Relaxed crystal structures

Ba6Pt3Au (P21/m), relaxed in r2SCAN:
{"group": "P2_1/m", "cell": {"a": 13.012, "b": 4.614, "c": 13.239, "beta": 108.91}, "sites": [["Ba", "2e", 0.0389, 0.25, 0.3944], ["Ba", "2e", 0.1036, 0.25, 0.9392], ["Ba", "2e", 0.3792, 0.25, 0.5395], ["Ba", "2e", 0.5752, 0.25, 0.9083], ["Ba", "2e", 0.712, 0.25, 0.2431], ["Ba", "2e", 0.7738, 0.25, 0.7352], ["Pt", "2e", 0.0599, 0.25, 0.1662], ["Pt", "2e", 0.3424, 0.25, 0.9209], ["Pt", "2e", 0.8022, 0.25, 0.5018], ["Au", "2e", 0.4486, 0.25, 0.3038]]}

Ba2PtAu (Amm2), relaxed in r2SCAN:
{"group": "Amm2", "cell": {"a": 4.76, "b": 4.435, "c": 11.939}, "sites": [["Ba", "2a", 0, 0, 0], ["Ba", "2b", 0.5, 0, 0.2736], ["Pt", "2a", 0, 0, 0.7154], ["Au", "2b", 0.5, 0, 0.5616]]}

Pt3Au7 (C2/m), relaxed in r2SCAN:
{"group": "C2/m", "cell": {"a": 14.614, "b": 4.084, "c": 5.742, "beta": 101.71}, "sites": [["Pt", "2a", 0, 0, 0], ["Pt", "4i", 0.2006, 0, 0.5971], ["Au", "2c", 0, 0, 0.5], ["Au", "4i", 0.2002, 0, 0.1013], ["Au", "4i", 0.3988, 0, 0.6994], ["Au", "4i", 0.4001, 0, 0.2001]]}
